Relaxed crystal structures

Au4Ga3Sn3 (P3m1), relaxed in r2SCAN:
{"group": "P3m1", "cell": {"a": 4.368, "c": 13.021}, "sites": [["Au", "1a", 0, 0, 0], ["Au", "1a", 0, 0, 0.2241], ["Au", "1b", "1/3", "2/3", 0.489], ["Au", "1b", "1/3", "2/3", 0.7101], ["Ga", "1a", 0, 0, 0.4224], ["Ga", "1a", 0, 0, 0.7791], ["Ga", "1b", "1/3", "2/3", 0.2912], ["Sn", "1b", "1/3", "2/3", 0.9193], ["Sn", "1c", "2/3", "1/3", 0.1192], ["Sn", "1c", "2/3", "1/3", 0.5972]]}

Zr3Au4Sn4 (P-43m), relaxed in r2SCAN:
{"group": "P-43m", "cell": {"a": 6.44}, "sites": [["Zr", "3c", 0, 0.5, 0.5], ["Sn", "1b", 0.5, 0.5, 0.5], ["Sn", "3d", 0.5, 0, 0], ["Au", "4e", 0.2524, 0.2524, 0.2524]]}

Zr3Au4Sn4 (I-42m), relaxed in r2SCAN:
{"group": "I-42m", "cell": {"a": 6.451, "c": 12.856}, "sites": [["Zr", "2a", 0, 0, 0], ["Zr", "4d", 0, 0.5, 0.25], ["Au", "8i", 0.2393, 0.2393, 0.1275], ["Sn", "4c", 0, 0.5, 0], ["Sn", "4e", 0, 0, 0.2653]]}

Hf3Au4Sn4 (I-42m), relaxed in r2SCAN:
{"group": "I-42m", "cell": {"a": 6.414, "c": 12.779}, "sites": [["Hf", "2a", 0, 0, 0], ["Hf", "4d", 0, 0.5, 0.25], ["Au", "8i", 0.2374, 0.2374, 0.1284], ["Sn", "4c", 0, 0.5, 0], ["Sn", "4e", 0, 0, 0.2666]]}

Th3Au4Sn4 (I-42m), relaxed in r2SCAN:
{"group": "I-42m", "cell": {"a": 6.813, "c": 13.591}, "sites": [["Th", "2a", 0, 0, 0], ["Th", "4d", 0, 0.5, 0.25], ["Au", "8i", 0.253, 0.253, 0.1212], ["Sn", "4c", 0, 0.5, 0], ["Sn", "4e", 0, 0, 0.2612]]}

Ti3Au4Sn4 (I-42m), relaxed in r2SCAN:
{"group": "I-42m", "cell": {"a": 6.284, "c": 12.561}, "sites": [["Ti", "2a", 0, 0, 0], ["Ti", "4d", 0, 0.5, 0.25], ["Au", "8i", 0.2336, 0.2336, 0.1289], ["Sn", "4c", 0, 0.5, 0], ["Sn", "4e", 0, 0, 0.2686]]}

Zr3Au4Sn4 (Immm), relaxed in r2SCAN:
{"group": "Immm", "cell": {"a": 15.233, "b": 7.186, "c": 4.328}, "sites": [["Zr", "2d", 0.5, 0, 0.5], ["Zr", "4e", 0.1157, 0, 0], ["Au", "8n", 0.3273, 0.2293, 0], ["Sn", "4f", 0.2015, 0.5, 0], ["Sn", "4h", 0, 0.2097, 0.5]]}
